Relaxed structures from a DFT study of MoCl2 (Cmce)

They can include metastable forms and reference structures, such as a clean host or a free molecule. Learned potentials proposed many of the starting structures, and made any amorphous part.

A crystal (MoCl2), relaxed in rev-vdW-DF2:
{"group": "Cmce", "cell": {"a": 14.062, "b": 11.291, "c": 11.302}, "sites": [["Cl", "8d", 0.1991, 0, 0], ["Cl", "8f", 0, 0.1428, 0.8571], ["Cl", "16g", 0.1242, 0.0807, 0.2956], ["Cl", "16g", 0.1245, 0.2045, 0.5806], ["Mo", "8d", 0.1314, 0, 0.5], ["Mo", "8f", 0, 0.0652, 0.6493], ["Mo", "8f", 0, 0.1495, 0.4349]]}
